Relaxed crystal structures

CuCoO2 (R-3m), relaxed in r2SCAN+U:
{"group": "R-3m", "cell": {"a": 2.833, "c": 16.99}, "sites": [["Cu", "3a", 0, 0, 0], ["Co", "3b", 0, 0, 0.5], ["O", "6c", 0, 0, 0.1093]]}

Cu4Co3AlO8 (R-3m), relaxed in r2SCAN+U:
{"group": "R-3m", "cell": {"a": 5.67, "c": 16.998}, "sites": [["Cu", "3a", 0, 0, 0], ["Cu", "9e", 0.5, 0, 0], ["Al", "3b", 0, 0, 0.5], ["Co", "9d", 0.5, 0, 0.5], ["O", "6c", 0, 0, 0.1093], ["O", "18h", 0.4984, 0.5016, 0.1094]]}

Cu4Co3RhO8 (R-3m), relaxed in r2SCAN+U:
{"group": "R-3m", "cell": {"a": 5.795, "c": 17.021}, "sites": [["Cu", "3a", 0, 0, 0], ["Cu", "9e", 0.5, 0, 0], ["Rh", "3b", 0, 0, 0.5], ["Co", "9d", 0.5, 0, 0.5], ["O", "6c", 0, 0, 0.1094], ["O", "18h", 0.508, 0.492, 0.1086]]}

Cu4Co3GaO8 (R-3m), relaxed in r2SCAN+U:
{"group": "R-3m", "cell": {"a": 5.736, "c": 17.034}, "sites": [["Cu", "3a", 0, 0, 0], ["Cu", "9e", 0.5, 0, 0], ["Ga", "3b", 0, 0, 0.5], ["Co", "9d", 0.5, 0, 0.5], ["O", "6c", 0, 0, 0.1094], ["O", "18h", 0.5037, 0.4963, 0.1088]]}

Cu7Co6ScO14 (R-3), relaxed in r2SCAN+U:
{"group": "R-3", "cell": {"a": 7.611, "c": 17.074}, "sites": [["Cu", "3a", 0, 0, 0], ["Cu", "18f", 0.1324, 0.415, 0.9983], ["Sc", "3b", 0, 0, 0.5], ["Co", "18f", 0.144, 0.433, 0.5], ["O", "6c", 0, 0, 0.1098], ["O", "18f", 0.1281, 0.41, 0.1064], ["O", "18f", 0.8576, 0.5709, 0.1101]]}

Cu5Co4AlO10 (R-3m), relaxed in r2SCAN+U:
{"group": "R-3m", "cell": {"a": 2.836, "c": 84.947}, "sites": [["Al", "3a", 0, 0, 0], ["Co", "6c", 0, 0, 0.2], ["Co", "6c", 0, 0, 0.4], ["Cu", "6c", 0, 0, 0.1], ["Cu", "6c", 0, 0, 0.2999], ["Cu", "3b", 0, 0, 0.5], ["O", "6c", 0, 0, 0.0782], ["O", "6c", 0, 0, 0.1219], ["O", "6c", 0, 0, 0.2781], ["O", "6c", 0, 0, 0.322], ["O", "6c", 0, 0, 0.4781]]}

Cu4Co3AlO8 (R-3m), relaxed in r2SCAN+U:
{"group": "R-3m", "cell": {"a": 2.837, "c": 67.96}, "sites": [["Al", "3a", 0, 0, 0], ["Co", "6c", 0, 0, 0.25], ["Co", "3b", 0, 0, 0.5], ["Cu", "6c", 0, 0, 0.125], ["Cu", "6c", 0, 0, 0.3751], ["O", "6c", 0, 0, 0.0977], ["O", "6c", 0, 0, 0.1523], ["O", "6c", 0, 0, 0.3475], ["O", "6c", 0, 0, 0.4024]]}

Cu5Co3GaAlO10 (R3m), relaxed in r2SCAN+U:
{"group": "R3m", "cell": {"a": 2.863, "c": 85.15}, "sites": [["Ga", "3a", 0, 0, 0], ["Al", "3a", 0, 0, 0.8002], ["Co", "3a", 0, 0, 0.4006], ["Co", "3a", 0, 0, 0.1999], ["Co", "3a", 0, 0, 0.5994], ["Cu", "3a", 0, 0, 0.7009], ["Cu", "3a", 0, 0, 0.1003], ["Cu", "3a", 0, 0, 0.5002], ["Cu", "3a", 0, 0, 0.8996], ["Cu", "3a", 0, 0, 0.2991], ["O", "3a", 0, 0, 0.6789], ["O", "3a", 0, 0, 0.7226], ["O", "3a", 0, 0, 0.0786], ["O", "3a", 0, 0, 0.1223], ["O", "3a", 0, 0, 0.4782], ["O", "3a", 0, 0, 0.5219], ["O", "3a", 0, 0, 0.8779], ["O", "3a", 0, 0, 0.9214], ["O", "3a", 0, 0, 0.2774], ["O", "3a", 0, 0, 0.3211]]}

Cu4Co3AlO8 (P63/mmc), relaxed in r2SCAN+U:
{"group": "P6_3/mmc", "cell": {"a": 5.67, "c": 11.331}, "sites": [["Al", "2a", 0, 0, 0], ["Co", "6g", 0.5, 0, 0], ["Cu", "2c", "1/3", "2/3", 0.25], ["Cu", "6h", 0.8298, 0.6596, 0.25], ["O", "4f", "1/3", "2/3", 0.086], ["O", "12k", 0.8348, 0.6696, 0.086]]}

Cu4Co3AlO8 (P2/m), relaxed in r2SCAN+U:
{"group": "P2/m", "cell": {"a": 4.91, "b": 5.67, "c": 5.897, "beta": 106.1}, "sites": [["Al", "1a", 0, 0, 0], ["Co", "1b", 0, 0.5, 0], ["Co", "2j", 0.5, 0.2501, 0], ["Cu", "1g", 0.5, 0, 0.5], ["Cu", "1h", 0.5, 0.5, 0.5], ["Cu", "2k", 0, 0.2562, 0.5], ["O", "2m", 0.3874, 0, 0.1721], ["O", "2n", 0.3905, 0.5, 0.1718], ["O", "4o", 0.8922, 0.248, 0.172]]}
